Relaxed structures from a DFT study of Na on Al's site in YAl3N4 (Cm)

They can include metastable forms and reference structures, such as a clean host or a free molecule. Learned potentials proposed many of the starting structures, and made any amorphous part.

A periodic cell (Al26N36NaY9, charge -1, net moment 1 μB), relaxed in DD-RSH-CAM:
72
Lattice="0 -9.8123 0 9.1326 0 5.0285 -8.6343 -4.9061 5.0669" pbc="T T T"
N 0.125 -8.199 1.278
N 0.162 -4.909 1.326
N 0.124 -1.617 1.276
Al 1.838 -8.197 2.036
Al 1.837 -1.618 2.035
Al 1.861 -4.907 2.08
Al -1.316 -8.172 2.45
Al -1.299 -4.91 2.459
Al -1.315 -1.645 2.45
N -1.222 -9.815 3.426
N -1.19 -6.543 3.438
N 4.714 -4.909 3.43
N -1.19 -3.276 3.437
N 4.63 -8.145 3.488
N 4.627 -1.674 3.486
N 1.278 -8.212 3.846
N 1.278 -1.6 3.845
N 1.324 -4.906 3.94
N -4.599 -9.813 3.976
N -4.611 -6.541 3.992
N -4.608 -3.273 3.992
N 6.945 -9.814 4.253
Al 0.397 -9.813 4.404
Al 0.432 -6.586 4.448
Al 6.334 -4.907 4.435
Al 0.432 -3.228 4.446
Al -5.492 -11.447 4.49
Al -5.492 -8.181 4.489
Al 6.207 -8.085 4.536
Al -5.514 -4.907 4.481
Al 6.205 -1.729 4.533
Y 3.103 -11.462 5.07
Y -2.682 -9.815 5.068
Y 3.103 -8.168 5.071
Y -2.675 -6.516 5.095
Y 3.235 -4.909 5.056
Y -2.672 -3.3 5.096
N 0.348 -12.788 6.36
N -2.553 -11.453 6.414
N 3.37 -9.815 6.38
N -2.553 -8.176 6.413
N 0.348 -6.841 6.36
N 3.427 -6.538 6.389
N -2.747 -4.908 6.419
N 3.427 -3.279 6.389
N -5.815 -11.45 6.511
N 0.12 -9.814 6.507
N -5.815 -8.176 6.51
N 6.033 -8.158 6.549
N -5.873 -4.907 6.499
N 6.066 -4.908 6.509
N 6.035 -1.657 6.549
Al -0.795 -11.436 7.085
Al 5.068 -9.814 7.133
Al -0.795 -8.191 7.084
Na -0.627 -4.908 7.122
Al 5.093 -6.531 7.16
Al 5.093 -3.285 7.16
Al -4.047 -11.453 7.514
Al 1.901 -9.816 7.505
Al -4.047 -8.178 7.513
Al 1.916 -6.595 7.456
Al -4.127 -4.909 7.543
Al 1.916 -3.225 7.456
N 1.983 -4.91 8.449
N 2.041 -11.436 8.505
N 2.04 -8.196 8.506
N -1.419 -11.458 9.007
N -1.42 -8.166 9.006
Y 0.463 -4.904 10.029
Y 0.515 -11.446 10.073
Y 0.514 -8.187 10.074

A periodic cell (Al26N36NaY9, net moment 2 μB), relaxed in DD-RSH-CAM:
72
Lattice="0 -9.8123 0 9.1326 0 5.0285 -8.6343 -4.9061 5.0669" pbc="T T T"
N 0.121 -8.2 1.284
N 0.158 -4.92 1.335
N 0.13 -1.632 1.305
Al 1.833 -8.202 2.036
Al 1.846 -1.629 2.041
Al 1.862 -4.918 2.075
Al -1.334 -1.647 2.446
Al -1.323 -8.18 2.453
Al -1.314 -4.928 2.454
N -1.224 -9.828 3.428
N -1.204 -6.555 3.442
N 4.709 -4.899 3.435
N -1.211 -3.287 3.43
N 4.635 -8.143 3.491
N 4.663 -1.653 3.457
N 1.283 -8.227 3.853
N 1.303 -4.919 3.941
N 1.284 -1.625 3.882
N -4.607 -9.811 3.982
N -4.612 -6.539 3.997
N -4.655 -3.277 3.964
N 6.971 -9.804 4.261
Al 0.432 -3.256 4.336
Al 0.393 -9.822 4.406
Al 0.419 -6.61 4.444
Al -5.497 -11.434 4.506
Al -5.497 -8.177 4.497
Al -5.515 -4.922 4.493
Al 6.318 -4.894 4.456
Al 6.229 -1.72 4.522
Al 6.203 -8.092 4.555
Y 3.163 -11.447 5.039
Y 3.224 -4.909 5.048
Y -2.723 -13.072 5.058
Y -2.69 -9.8 5.057
Y -8.616 -8.192 5.057
Y 3.112 -8.164 5.075
Y -2.675 -6.499 5.103
N 0.342 -12.743 6.37
N -2.585 -11.438 6.408
N 3.366 -9.818 6.38
N -2.543 -8.168 6.412
N 0.342 -6.844 6.365
N 3.422 -6.53 6.392
N -2.712 -4.852 6.4
N 3.426 -3.264 6.365
N -5.819 -11.455 6.517
N 0.123 -9.855 6.513
N -5.815 -8.181 6.522
N -5.867 -4.915 6.504
N 6.056 -4.907 6.51
N 6.031 -1.657 6.536
N 6.024 -8.162 6.555
Al 5.061 -9.815 7.138
Al -0.802 -8.194 7.095
Al 5.095 -3.282 7.139
Al -0.9 -11.373 7.151
Al 5.087 -6.532 7.164
Na -0.616 -4.921 7.154
Al -4.1 -14.7 7.535
Al -4.063 -11.447 7.524
Al 1.908 -9.815 7.514
Al -4.039 -8.174 7.511
Al 1.917 -6.604 7.458
Al 2.039 -3.23 7.544
N 1.969 -4.91 8.444
N 2.042 -11.43 8.514
N 2.034 -8.195 8.512
N -1.44 -11.45 9.022
N -1.415 -8.169 9.008
Y 0.506 -11.447 10.082
Y 0.471 -4.923 10.055

A periodic cell (Al26N36NaY9, charge +4), relaxed in r2SCAN:
72
Lattice="0 -9.8123 0 9.1326 0 5.0285 -8.6343 -4.9061 5.0669" pbc="T T T"
Y 0.032 -6.446 0.048
N 0.128 -8.219 1.194
N 0.135 -1.528 1.221
N 0.192 -4.798 1.535
Al 1.829 -8.212 1.999
Al 1.879 -1.592 1.958
Al 1.98 -4.955 2.073
Al -1.39 -1.569 2.338
Al -1.32 -8.207 2.41
Al -1.448 -4.992 2.409
Al 4.356 -9.803 2.754
N -1.396 -3.277 3.304
N -1.268 -9.836 3.385
N 4.74 -4.87 3.378
N 4.568 -8.079 3.524
N -1.262 -6.589 3.46
Al 0.426 -3.394 3.488
N 4.543 -1.682 3.535
N 6.831 -9.764 3.822
N 1.243 -8.288 3.795
N 1.188 -1.717 3.758
N -4.575 -9.804 3.964
N 7.175 -6.498 4.004
N 1.353 -4.945 3.972
N -4.722 -3.287 3.957
N -4.433 -6.567 4.098
Al 0.354 -9.888 4.304
Al 0.432 -6.656 4.394
Al -5.449 -8.177 4.51
Al 6.306 -4.835 4.482
Al 6.16 -1.728 4.515
Al -5.463 -11.325 4.599
Al 6.15 -8.016 4.585
Al -5.458 -5.067 4.603
Y -2.748 -13 5.008
Y -2.675 -9.623 5.034
Y -8.598 -8.171 5.07
Y 3.015 -8.176 5.149
Y 3.318 -4.987 5.064
Y 2.974 -1.743 5.096
Y -2.507 -6.277 5.263
N 0.406 -6.806 6.341
N -2.633 -11.381 6.351
N 3.339 -9.885 6.369
N -2.505 -7.986 6.446
Na 0.603 -4.429 6.402
N 3.456 -3.345 6.396
N -5.812 -11.463 6.513
N 0.112 -9.871 6.542
N -5.8 -8.18 6.499
N 6.051 -8.199 6.509
N 3.47 -6.57 6.479
N -5.703 -4.909 6.538
N 6.038 -4.942 6.454
N 6.029 -1.625 6.456
N -1.627 -4.4 6.625
Al 5.048 -9.827 7.1
Al -0.746 -8.101 7.122
Al 5.201 -3.285 7.054
Al 5.139 -6.587 7.212
Al -1.131 -11.039 7.296
Al -4.111 -11.418 7.516
Al 1.916 -9.859 7.549
Al -4.068 -8.136 7.503
Al 1.96 -6.643 7.518
N -2.296 -4.809 7.599
Al 2.723 -3.299 8.024
N 2.068 -8.235 8.533
N 2.076 -11.464 8.579
N 2.09 -4.984 8.559
N -1.411 -8.131 9.016
Y 0.311 -4.876 9.845
